Relaxed structures: P-4m2 Si3Ge(112) [diamond structure (110)] on Pnma YF3(010)

2 cells of Si3Ge(112) on 3 of YF3(010), with [11-1] along [101]; the film is strained by +0.7% and −2.9% in the plane and +0.9% along its normal. The learned potential PET-MAD placed the film on the substrate, for up to three pairs of terminations. DFT then relaxed up to 6 Å on each side of the interface, with the rest of the substrate held and the rest of the film rigid, and the same atoms of each slab alone.

The interface (F108Ge24H8Si72Y36), relaxed in r2SCAN+rVV10:
248
Lattice="4.3396 6.3697 0 -8.6792 6.3697 0 0 0 57.6" pbc="T T F"
F -0.599 1.006 6.596
F -1.571 4.191 6.596
F 2.769 4.191 6.596
F -4.939 7.376 6.596
F -0.599 7.376 6.596
F -1.571 10.561 6.596
F -3.891 3.318 7.821
F 0.448 3.318 7.821
F -6.954 6.501 7.821
F -2.614 6.501 7.821
F 1.725 6.501 7.821
F -3.891 9.688 7.821
Y -1.828 2.375 7.865
Y -4.68 5.559 7.864
Y -0.341 5.559 7.864
Y -6.168 8.745 7.865
Y -1.828 8.745 7.865
Y -4.68 11.929 7.864
F -0.55 1.052 9.181
F -1.62 4.237 9.182
F 2.72 4.237 9.182
F -4.889 7.422 9.181
F -0.55 7.422 9.181
F -1.62 10.607 9.182
F -2.689 2.14 10.015
F -3.819 5.327 10.015
F 0.52 5.327 10.015
F -7.028 8.51 10.015
F -2.689 8.51 10.015
F -3.819 11.697 10.015
Y 0.273 0.836 11.307
F -0.369 3.051 11.316
Y -2.446 4.021 11.307
Y 1.893 4.021 11.307
F -6.138 6.234 11.317
F -1.799 6.234 11.317
F 2.541 6.234 11.317
Y -4.067 7.206 11.307
Y 0.272 7.206 11.307
F -4.709 9.421 11.316
F -0.369 9.421 11.316
Y -2.447 10.391 11.307
F -2.68 2.127 12.596
F -3.829 5.311 12.596
F 0.511 5.311 12.596
F -7.02 8.496 12.596
F -2.68 8.496 12.596
F -3.829 11.681 12.596
F -0.511 1.058 13.458
F -1.659 4.243 13.458
F 2.68 4.243 13.458
F -4.85 7.428 13.458
F -0.511 7.428 13.458
F -1.659 10.613 13.458
Y -1.898 2.351 14.736
F -3.97 3.319 14.736
F 0.369 3.319 14.736
Y -4.611 5.535 14.736
Y -0.272 5.535 14.736
F -6.879 6.504 14.736
F -2.539 6.504 14.736
F 1.801 6.504 14.736
Y -6.238 8.72 14.736
Y -1.898 8.72 14.736
F -3.97 9.689 14.736
Y -4.611 11.905 14.736
F -0.511 1.058 16.013
F -1.659 4.243 16.013
F 2.68 4.243 16.013
F -4.85 7.428 16.013
F -0.511 7.428 16.013
F -1.659 10.613 16.013
F -2.68 2.127 16.876
F -3.829 5.311 16.876
F 0.511 5.311 16.876
F -7.02 8.496 16.876
F -2.68 8.496 16.876
F -3.829 11.681 16.876
Y 0.272 0.834 18.153
F -0.369 3.051 18.153
Y -2.441 4.019 18.153
Y 1.898 4.019 18.153
F -6.14 6.235 18.153
F -1.801 6.235 18.153
F 2.539 6.235 18.153
Y -4.068 7.204 18.153
Y 0.272 7.204 18.153
F -4.709 9.42 18.153
F -0.369 9.42 18.153
Y -2.441 10.389 18.153
F -2.68 2.127 19.431
F -3.829 5.311 19.431
F 0.511 5.311 19.431
F -7.02 8.496 19.431
F -2.68 8.496 19.431
F -3.829 11.681 19.431
F -0.511 1.058 20.293
F -1.659 4.243 20.293
F 2.68 4.243 20.293
F -4.85 7.428 20.293
F -0.511 7.428 20.293
F -1.659 10.613 20.293
F -3.969 9.707 21.546
Y -1.89 2.341 21.587
F -3.937 3.316 21.595
F 0.365 3.32 21.562
Y -0.28 5.527 21.572
Y -4.603 5.557 21.575
F -6.883 6.506 21.557
F -2.507 6.507 21.557
F 1.779 6.503 21.598
Y -6.233 8.717 21.559
Y -1.891 8.739 21.553
Y -4.604 11.901 21.575
F -4.867 7.456 22.846
F -0.459 7.451 22.832
F -0.562 1.017 22.893
F -1.634 4.207 22.852
F 2.663 4.237 22.861
F -1.594 10.62 22.869
F -3.745 5.391 23.64
F -2.684 8.524 23.612
F -7.102 8.479 23.652
F -3.815 11.67 23.68
F 0.464 5.276 23.839
F -2.575 2.111 23.913
Y 1.909 3.877 24.976
Y -2.449 4.124 25.013
F -1.686 6.206 24.976
F -6.111 6.26 24.965
Y -4.004 7.252 25.015
Y 0.223 7.252 24.954
F -4.713 9.409 25.038
Y -2.375 10.434 25.022
Y 0.268 0.779 25.058
F -0.371 3.097 25.122
F -0.177 9.462 25.054
F 2.318 6.204 25.192
F -2.38 8.496 25.992
F -3.828 5.411 26.113
F -6.969 8.376 26.177
F -3.907 11.633 26.159
F -0.762 1.096 27.134
F 1.417 4.405 27.11
Si -1.748 3.956 28.02
Ge 0.353 7.209 27.981
Si -6.039 4.67 28.063
Si -3.987 7.814 28.202
Si -1.775 1.65 28.383
Si 0.379 4.858 28.41
Si -5.966 6.878 28.819
Ge -3.732 10.104 28.778
Si -2.764 4.715 30.03
Ge -4.997 3.897 30.134
Si -2.823 7.07 30.113
Si -0.631 7.878 30.074
Ge -0.771 0.755 30.306
Si 1.435 3.964 30.285
Si -7.291 7.995 30.287
Si -5.087 11.133 30.349
Ge -1.841 3.949 32.121
Si -6.064 4.694 32.135
Si 0.334 7.131 32.119
Si -3.859 7.893 32.089
Si -1.835 1.564 32.232
Si 0.365 4.779 32.185
Ge -6.084 7.089 32.169
Si -3.907 10.255 32.189
Si -0.708 0.734 34.108
Si -5.047 3.919 34.108
Ge 1.468 3.927 34.116
Si -2.87 4.722 34.131
Ge -2.872 7.111 34.116
Si -7.209 7.907 34.131
Si -0.662 7.93 34.094
Si -5.002 11.115 34.094
Si -1.752 1.553 36.049
Si -6.092 4.738 36.049
Si -1.798 3.912 36.064
Si 0.38 4.714 36.086
Si -6.137 7.097 36.064
Ge 0.378 7.104 36.071
Si -3.96 7.899 36.086
Ge -3.962 10.289 36.071
Ge -0.712 0.727 38.026
Ge -5.052 3.912 38.026
Si 1.452 3.904 38.019
Si -2.842 4.731 38.004
Si -2.888 7.089 38.019
Si -7.182 7.915 38.004
Si -0.71 7.892 38.041
Si -5.05 11.077 38.041
Si -1.8 1.515 39.996
Ge -1.802 3.904 39.981
Si -6.139 4.699 39.996
Si 0.408 4.723 39.959
Ge -6.142 7.089 39.981
Si 0.362 7.082 39.974
Si -3.932 7.908 39.959
Si -3.978 10.267 39.974
Si -0.728 0.705 41.929
Si -5.068 3.889 41.929
Ge 1.447 3.897 41.937
Ge -2.892 7.082 41.937
Si -0.682 7.9 41.914
Si -5.022 11.085 41.914
Si -2.89 4.692 41.951
Si -7.229 7.877 41.951
Si -1.772 1.523 43.869
Si -1.818 3.882 43.884
Si -6.112 4.708 43.869
Si 0.36 4.684 43.906
Si -6.158 7.067 43.884
Ge 0.357 7.074 43.892
Si -3.98 7.869 43.906
Ge -3.982 10.259 43.892
Ge -0.721 0.706 45.841
Ge -5.06 3.89 45.841
Si 1.436 3.888 45.834
Si -2.854 4.72 45.815
Si -2.903 7.073 45.834
Si -7.194 7.905 45.815
Si -0.726 7.869 45.859
Si -5.066 11.054 45.859
Si -1.808 1.506 47.804
Ge -1.815 3.899 47.797
Si -6.148 4.691 47.804
Si 0.403 4.717 47.772
Ge -6.154 7.084 47.797
Si 0.356 7.071 47.778
Si -3.937 7.902 47.772
Si -3.984 10.256 47.778
Si -0.735 0.688 49.716
Si -5.075 3.873 49.716
Ge 1.461 3.894 49.734
Si -2.912 4.711 49.747
Ge -2.879 7.079 49.734
Si -7.251 7.895 49.747
Si -0.672 7.903 49.712
Si -5.011 11.088 49.712
H -1.497 1.144 50.919
H -2.15 4.214 50.931
H -5.836 4.329 50.919
H -6.49 7.399 50.931
H 0.084 7.424 50.908
H -4.256 10.608 50.908
H 0.69 4.428 50.95
H -3.65 7.613 50.95

The strained slab of P-4m2 Si3Ge(112) [diamond structure (110)] alone (Ge24H8Si72), relaxed in r2SCAN+rVV10:
104
Lattice="4.3396 6.3697 0 -8.6792 6.3697 0 0 0 38.4" pbc="T T F"
Ge 0.055 7.12 7.619
Ge -4.161 10.428 7.648
Si -1.946 3.918 7.83
Si -6.085 7.155 8.014
Si -6.453 4.909 8.528
Si 0.049 4.86 8.523
Si 2.074 8.031 8.503
Si -4.103 8.201 8.57
Si -2.69 4.83 9.91
Si -7.151 7.992 9.935
Ge -0.684 0.745 10.01
Ge -4.911 3.958 10.019
Si 1.575 3.965 10.033
Si -2.644 7.18 10.031
Si -0.409 7.935 9.96
Si -4.879 11.092 9.959
Ge -1.701 3.976 11.94
Ge -6.052 7.16 11.929
Si -3.847 10.332 11.95
Si -1.653 1.577 12.029
Si -5.999 4.762 12.009
Si 0.527 4.787 11.983
Si 0.515 7.142 11.975
Si -3.808 7.973 11.951
Si -0.576 0.77 13.931
Si -4.916 3.955 13.931
Ge 1.599 3.962 13.939
Ge -2.74 7.147 13.939
Si -0.531 7.966 13.917
Si -4.87 11.151 13.917
Si -2.738 4.758 13.953
Si -7.078 7.942 13.953
Si -1.621 1.589 15.872
Si -1.666 3.947 15.886
Si -5.96 4.774 15.872
Si 0.512 4.75 15.908
Si -6.006 7.132 15.886
Ge 0.509 7.14 15.894
Si -3.828 7.935 15.908
Ge -3.83 10.325 15.894
Ge -0.581 0.762 17.849
Ge -4.92 3.947 17.849
Si 1.584 3.94 17.841
Si -2.71 4.766 17.827
Si -2.756 7.125 17.841
Si -7.05 7.951 17.827
Si -0.578 7.927 17.863
Si -4.918 11.112 17.863
Si -1.668 1.55 19.819
Ge -1.671 3.94 19.804
Si -6.008 4.735 19.819
Si 0.539 4.759 19.782
Ge -6.01 7.125 19.804
Si 0.494 7.117 19.796
Si -3.8 7.944 19.782
Si -3.846 10.302 19.796
Si -0.551 7.936 21.737
Si -4.891 11.121 21.737
Si -0.596 0.74 21.751
Si -4.936 3.925 21.751
Ge 1.579 3.932 21.759
Si -2.758 4.728 21.774
Ge -2.761 7.117 21.759
Si -7.098 7.913 21.774
Si -1.641 1.559 23.692
Si -1.686 3.918 23.706
Si -5.98 4.744 23.692
Si 0.491 4.72 23.729
Si -6.026 7.103 23.706
Ge 0.489 7.11 23.714
Si -3.848 7.905 23.729
Ge -3.851 10.295 23.714
Si -2.723 4.756 25.637
Si -7.062 7.941 25.637
Ge -0.589 0.741 25.664
Ge -4.929 3.926 25.664
Si 1.568 3.924 25.656
Si -2.772 7.109 25.656
Si -0.594 7.905 25.681
Si -4.934 11.089 25.681
Si -1.676 1.542 27.626
Ge -1.683 3.935 27.62
Si -6.016 4.727 27.626
Si 0.534 4.753 27.594
Ge -6.023 7.119 27.62
Si 0.487 7.107 27.601
Si -3.805 7.938 27.594
Si -3.852 10.292 27.601
Si -0.604 0.724 29.539
Si -4.943 3.908 29.539
Si -0.54 7.939 29.535
Si -4.88 11.123 29.535
Ge 1.593 3.93 29.556
Si -2.78 4.746 29.57
Ge -2.747 7.115 29.556
Si -7.12 7.931 29.57
H -1.365 1.18 30.742
H -5.705 4.365 30.742
H 0.216 7.459 30.731
H -4.124 10.644 30.731
H -2.019 4.25 30.754
H 0.821 4.464 30.773
H -6.358 7.434 30.754
H -3.518 7.649 30.773
